Relaxed structures: In0.375Ga0.625As0.875Sb0.125/Al0.6875Ga0.3125As0.5625Sb0.4375 on In0.9375Ga0.0625P(001)

Each layer is strained to the substrate's lattice, and an alloy is one quasirandom cell.

Bulk In0.375Ga0.625As0.875Sb0.125, strained in its (001) plane (14 As, 10 Ga, 6 In and 2 Sb atoms), relaxed in r2SCAN+rVV10:
32
Lattice="8.283 0 0 0 8.283 0 0 0 11.7804" pbc="T T T"
Ga 4.161 4.185 0.818
In 8.268 4.186 0.815
In 4.155 8.237 0.813
In 8.269 8.227 0.814
As 2.177 4.163 2.292
As 6.109 4.167 2.296
As 2.073 8.274 2.405
As 6.212 8.272 2.404
Ga 2.111 2.11 3.727
Ga 6.182 2.108 3.684
Ga 2.112 6.184 3.725
Ga 6.182 6.187 3.691
As 8.256 2.178 5.037
As 8.262 6.116 4.999
As 4.181 2.072 5.148
As 4.176 6.212 5.11
Ga 4.226 4.169 6.501
Ga 8.187 4.176 6.479
Ga 4.226 8.253 6.512
In 8.2 8.264 6.498
Sb 2.06 4.207 7.961
As 6.21 4.226 7.951
Sb 2.168 8.208 8.086
As 6.11 8.189 8.067
In 6.172 2.102 9.507
Ga 6.175 6.17 9.498
In 2.104 2.111 9.713
Ga 2.099 6.161 9.665
As 8.246 6.203 10.914
As 4.171 6.102 11.028
As 8.226 2.065 11.109
As 4.195 2.178 11.222

Bulk Al0.6875Ga0.3125As0.5625Sb0.4375, strained in its (001) plane (11 Al, 9 As, 5 Ga and 7 Sb atoms), relaxed in r2SCAN+rVV10:
32
Lattice="8.283 0 0 0 8.283 0 0 0 11.7624" pbc="T T T"
Al 8.173 4.131 0.667
Al 8.264 0.018 0.765
Al 4.279 4.147 0.854
Al 4.144 0 0.955
As 2.014 0.029 2.223
As 6.257 0.015 2.234
Sb 2.031 4.125 2.233
As 6.283 4.122 2.251
Ga 6.31 6.22 3.586
Al 6.236 2.054 3.659
Al 1.952 6.337 3.668
Al 2.059 1.957 3.757
As 4.179 2.023 5.092
As 8.255 2.027 5.08
Sb 4.171 6.236 5.102
As 8.246 6.254 5.09
Al 8.274 4.133 6.377
Ga 8.188 0.008 6.518
Ga 4.147 4.033 6.535
Ga 4.258 0.084 6.637
Sb 2.013 4.126 8.044
Sb 2.034 0.015 8.054
As 6.273 0.018 8.054
Sb 6.264 4.124 8.054
Ga 6.32 1.968 9.545
Al 6.316 6.33 9.53
Al 1.956 6.212 9.646
Al 1.94 2.072 9.667
Sb 4.179 2.038 11.07
As 8.233 2.042 11.092
As 8.237 6.248 11.091
Sb 4.174 6.251 11.07

A superlattice of the two layers (18 Al, 37 As, 21 Ga, 9 In and 11 Sb atoms), relaxed in r2SCAN:
96
Lattice="8.283 0 0 0 8.283 0 0 0 35.3111" pbc="T T T"
Ga 4.141 4.05 0.749
In 0.021 4.125 0.727
In 8.277 0.015 0.773
In 4.159 0.099 0.822
As 6.122 4.106 2.214
As 2.18 4.106 2.261
As 2.067 0.027 2.394
As 6.23 0.028 2.384
Ga 6.181 6.167 3.614
Ga 6.204 2.114 3.699
Ga 2.12 6.174 3.669
Ga 2.098 2.105 3.755
As 8.259 6.109 4.957
As 8.258 2.18 5.073
As 4.184 6.203 5.072
As 4.187 2.073 5.151
Ga 4.229 4.174 6.501
Ga 8.189 4.191 6.486
Ga 4.233 8.243 6.506
In 8.205 8.244 6.506
Sb 2.064 4.215 7.974
As 6.21 4.232 7.964
Sb 2.179 8.205 8.105
As 6.111 8.186 8.08
In 6.171 2.105 9.534
Ga 6.173 6.169 9.523
In 2.108 2.12 9.744
Ga 2.104 6.157 9.696
As 8.245 6.198 10.944
As 8.225 2.07 11.147
As 4.176 6.09 11.07
As 4.2 2.192 11.274
In 8.255 4.192 12.649
In 4.155 8.231 12.628
In 8.268 8.221 12.63
Ga 4.171 4.194 12.688
As 2.155 4.177 14.144
As 6.128 4.179 14.194
As 2.074 8.258 14.217
As 6.208 8.253 14.225
Ga 2.095 2.092 15.536
Ga 6.185 2.067 15.533
Ga 2.089 6.2 15.599
Ga 6.197 6.222 15.606
As 8.271 2.075 16.895
As 4.15 2.061 16.962
As 4.149 6.225 17.006
As 8.276 6.212 16.976
Al 8.276 0.032 18.327
Al 4.231 4.135 18.326
Al 8.201 4.113 18.292
Al 4.141 0.009 18.379
As 2.051 0.037 19.744
As 6.224 0.024 19.736
Sb 2.061 4.118 19.82
As 6.228 4.11 19.766
Ga 6.273 6.221 21.106
Al 6.207 2.051 21.193
Al 1.966 6.351 21.211
Al 2.077 1.943 21.315
As 8.246 2.024 22.61
As 8.232 6.257 22.608
As 4.179 2.016 22.673
Sb 4.165 6.237 22.673
Al 8.269 4.135 23.92
Ga 8.185 0.006 24.064
Ga 4.144 4.031 24.115
Ga 4.259 0.077 24.217
Sb 2.024 0.013 25.627
As 6.281 0.017 25.624
Sb 1.998 4.126 25.618
Sb 6.272 4.127 25.626
Ga 6.322 1.964 27.124
Al 6.32 6.335 27.111
Al 1.95 6.214 27.232
Al 1.933 2.069 27.251
Sb 4.181 2.036 28.658
As 8.227 2.032 28.688
Sb 4.178 6.26 28.656
As 8.232 6.259 28.687
Al 8.164 4.133 30.012
Al 8.264 0.019 30.158
Al 4.296 4.151 30.2
Al 4.147 0.003 30.325
Sb 2.031 4.129 31.546
As 2.027 0.032 31.622
As 6.249 0.02 31.645
As 6.29 4.128 31.622
Ga 6.312 6.21 33
Al 1.96 6.302 33.031
Al 2.07 2.007 33.119
Al 6.232 2.079 33.068
As -0.001 2.051 34.445
As 4.158 2.139 34.48
Sb 4.148 6.153 34.5
As 8.279 6.233 34.471
